Relaxed crystal structures

Ta3W2Au2 (I4/mmm), relaxed in r2SCAN:
{"group": "I4/mmm", "cell": {"a": 3.303, "c": 21.902}, "sites": [["Ta", "2a", 0, 0, 0], ["W", "4e", 0, 0, 0.4262], ["Ta", "4e", 0, 0, 0.1415], ["Au", "4e", 0, 0, 0.287]]}

Ta3W2Sb2 (I4/mmm), relaxed in r2SCAN:
{"group": "I4/mmm", "cell": {"a": 3.313, "c": 25.98}, "sites": [["Ta", "2a", 0, 0, 0], ["W", "4e", 0, 0, 0.4381], ["Ta", "4e", 0, 0, 0.1175], ["Sb", "4e", 0, 0, 0.3131]]}

Ta3W2Sn2 (I4/mmm), relaxed in r2SCAN:
{"group": "I4/mmm", "cell": {"a": 3.338, "c": 23.637}, "sites": [["Ta", "2a", 0, 0, 0], ["W", "4e", 0, 0, 0.4326], ["Ta", "4e", 0, 0, 0.1298], ["Sn", "4e", 0, 0, 0.2986]]}

Ta3W2AuSb (Cmmm), relaxed in r2SCAN:
{"group": "Cmmm", "cell": {"a": 4.653, "b": 25.15, "c": 4.656}, "sites": [["Ta", "2b", 0.5, 0, 0], ["Ta", "2d", 0, 0, 0.5], ["W", "4i", 0, 0.0644, 0], ["W", "4j", 0, 0.436, 0.5], ["Ta", "4i", 0, 0.3779, 0], ["Ta", "4j", 0, 0.1223, 0.5], ["Sb", "4i", 0, 0.1907, 0], ["Au", "4j", 0, 0.3123, 0.5]]}

Ta3W2AuSb (I4/mmm), relaxed in r2SCAN:
{"group": "I4/mmm", "cell": {"a": 4.644, "c": 24.791}, "sites": [["Ta", "4c", 0, 0.5, 0], ["W", "4e", 0, 0, 0.0651], ["W", "4e", 0, 0, 0.4346], ["Ta", "8g", 0, 0.5, 0.1247], ["Sb", "4e", 0, 0, 0.1963], ["Au", "4e", 0, 0, 0.3095]]}

Ta2OsHg (P4/nmm), relaxed in r2SCAN:
{"group": "P4/nmm", "origin": 2, "cell": {"a": 3.049, "c": 15.294}, "sites": [["Ta", "2c", 0.25, 0.25, 0.0627], ["Os", "2c", 0.25, 0.25, 0.8321], ["Ta", "2c", 0.25, 0.25, 0.2839], ["Hg", "2c", 0.25, 0.25, 0.5763]]}

Ta2OsAu (P4/nmm), relaxed in r2SCAN:
{"group": "P4/nmm", "origin": 2, "cell": {"a": 3.035, "c": 14.687}, "sites": [["Ta", "2c", 0.25, 0.25, 0.0656], ["Os", "2c", 0.25, 0.25, 0.8244], ["Ta", "2c", 0.25, 0.25, 0.2985], ["Au", "2c", 0.25, 0.25, 0.5692]]}

Ta2RuAu (P4/nmm), relaxed in r2SCAN:
{"group": "P4/nmm", "origin": 2, "cell": {"a": 3.025, "c": 14.655}, "sites": [["Ta", "2c", 0.25, 0.25, 0.0657], ["Ru", "2c", 0.25, 0.25, 0.8265], ["Ta", "2c", 0.25, 0.25, 0.2978], ["Au", "2c", 0.25, 0.25, 0.5699]]}

Ta2RuAu (P4/nmm), relaxed in PBEsol:
{"group": "P4/nmm", "origin": 2, "cell": {"a": 3.007, "c": 14.542}, "sites": [["Ta", "2c", 0.25, 0.25, 0.0659], ["Ru", "2c", 0.25, 0.25, 0.8256], ["Ta", "2c", 0.25, 0.25, 0.299], ["Au", "2c", 0.25, 0.25, 0.569]]}

Ta2RhAu (P4/nmm), relaxed in r2SCAN:
{"group": "P4/nmm", "origin": 2, "cell": {"a": 2.875, "c": 16.104}, "sites": [["Ta", "2c", 0.25, 0.25, 0.0695], ["Rh", "2c", 0.25, 0.25, 0.8133], ["Ta", "2c", 0.25, 0.25, 0.3038], ["Au", "2c", 0.25, 0.25, 0.5692]]}

Ta3W2PdSb (I4/mmm), relaxed in r2SCAN:
{"group": "I4/mmm", "cell": {"a": 4.583, "c": 25.015}, "sites": [["Ta", "4c", 0, 0.5, 0], ["W", "4e", 0, 0, 0.0655], ["W", "4e", 0, 0, 0.4349], ["Ta", "8g", 0, 0.5, 0.1263], ["Sb", "4e", 0, 0, 0.1995], ["Pd", "4e", 0, 0, 0.3121]]}

Ta2RuAu (Fm-3m), relaxed in r2SCAN:
{"group": "Fm-3m", "cell": {"a": 6.461}, "sites": [["Ta", "8c", 0.25, 0.25, 0.25], ["Ru", "4a", 0, 0, 0], ["Au", "4b", 0.5, 0.5, 0.5]]}

Ta2RuAu (I4/mmm), relaxed in r2SCAN:
{"group": "I4/mmm", "cell": {"a": 4.035, "c": 8}, "sites": [["Ta", "4d", 0, 0.5, 0.25], ["Ru", "2a", 0, 0, 0], ["Au", "2b", 0, 0, 0.5]]}

Ta2RuAu (Pmma), relaxed in r2SCAN:
{"group": "Pmma", "cell": {"a": 4.585, "b": 2.962, "c": 9.826}, "sites": [["Ru", "2f", 0.25, 0.5, 0.8978], ["Ta", "2e", 0.25, 0, 0.129], ["Au", "2f", 0.25, 0.5, 0.4139], ["Ta", "2e", 0.25, 0, 0.6685]]}

Ta2RuAu (P4/mmm), relaxed in r2SCAN:
{"group": "P4/mmm", "cell": {"a": 2.944, "c": 7.671}, "sites": [["Ru", "1a", 0, 0, 0], ["Au", "1b", 0, 0, 0.5], ["Ta", "2h", 0.5, 0.5, 0.2281]]}
